Relaxed surfaces of Ga2Al5O12Ir (P-1)

Miller indices refer to the conventional cell with roughly a = 12.0 Å, b = 6.0 Å, c = 5.7 Å, alpha = 90.0°, beta = 103.5°, gamma = 90.0°. A slab's termination, or an adsorbate's site, needn't be the most stable one. Unless it was free, the lattice is the bulk crystal's, which may come from another functional.

A (100) slab with H added as an adsorbate (Al10Ga4HIr2O24, net moment 0.1 μB), relaxed in r2SCAN with the first 26 atoms held:
41
Lattice="5.711 0 0 -0.0005 5.9616 0 0 0 24.2983" pbc="T T F"
O 1.838 2.192 5.97
O 5.174 2.2 5.951
O 1.837 5.191 5.967
O 5.171 5.184 5.955
Al 0.645 0.711 6.233
Al 0.647 3.694 6.257
Ga 3.511 2.172 6.765
Ga 3.506 5.201 6.769
O 3.484 3.684 7.783
O 3.557 0.707 7.889
O 0.637 0.715 8.054
O 0.626 3.7 8.103
Al 0.702 2.191 9.022
Al 0.675 5.206 9.038
Al 3.47 0.707 9.772
Ir 3.512 3.722 9.812
O 2.231 5.305 9.837
O 2.238 2.105 9.861
O 4.848 2.109 9.925
O 4.871 5.299 10.002
O 3.644 0.625 11.796
O 0.566 3.819 11.937
O 3.667 3.815 11.873
O 0.574 0.62 11.961
Ir 5.003 2.203 11.987
Al 5.045 5.217 12.027
Al 2.132 0.726 12.761
Al 2.104 3.755 12.759
O 2.155 2.242 13.706
O 2.182 5.221 13.787
O 4.933 5.198 13.907
O 5.011 2.197 14.036
Ga 4.867 3.723 15.043
Ga 5.151 0.677 15.052
Al 1.922 2.392 15.509
Al 2.124 5.146 15.618
O 1.164 0.775 15.863
O 3.214 3.615 15.886
O 0.831 3.814 15.861
O 3.593 0.303 16.164
H 3.754 0.419 17.115

A (100) slab with H added as an adsorbate (Al10Ga4HIr2O24, net moment 1 μB), relaxed in r2SCAN with the first 26 atoms held:
41
Lattice="5.711 0 0 -0.0005 5.9616 0 0 0 24.2983" pbc="T T F"
O 1.838 2.192 5.97
O 5.174 2.2 5.951
O 1.837 5.191 5.967
O 5.171 5.184 5.955
Al 0.645 0.711 6.233
Al 0.647 3.694 6.257
Ga 3.511 2.172 6.765
Ga 3.506 5.201 6.769
O 3.484 3.684 7.783
O 3.557 0.707 7.889
O 0.637 0.715 8.054
O 0.626 3.7 8.103
Al 0.702 2.191 9.022
Al 0.675 5.206 9.038
Al 3.47 0.707 9.772
Ir 3.512 3.722 9.812
O 2.231 5.305 9.837
O 2.238 2.105 9.861
O 4.848 2.109 9.925
O 4.871 5.299 10.002
O 3.644 0.625 11.796
O 0.566 3.819 11.937
O 3.667 3.815 11.873
O 0.574 0.62 11.961
Ir 5.003 2.203 11.987
Al 5.045 5.217 12.027
Al 2.129 0.714 12.767
Al 2.102 3.737 12.782
O 2.178 2.224 13.692
O 2.166 5.209 13.759
O 4.958 5.217 13.908
O 5.028 2.24 14.007
Ga 5.009 0.725 15.024
Ga 5.004 3.751 15.028
Al 2.157 2.23 15.536
Al 2.16 5.213 15.6
O 0.963 0.745 15.824
O 3.349 0.752 15.837
O 0.962 3.719 15.821
O 3.346 3.713 15.841
H 2.122 5.207 17.654
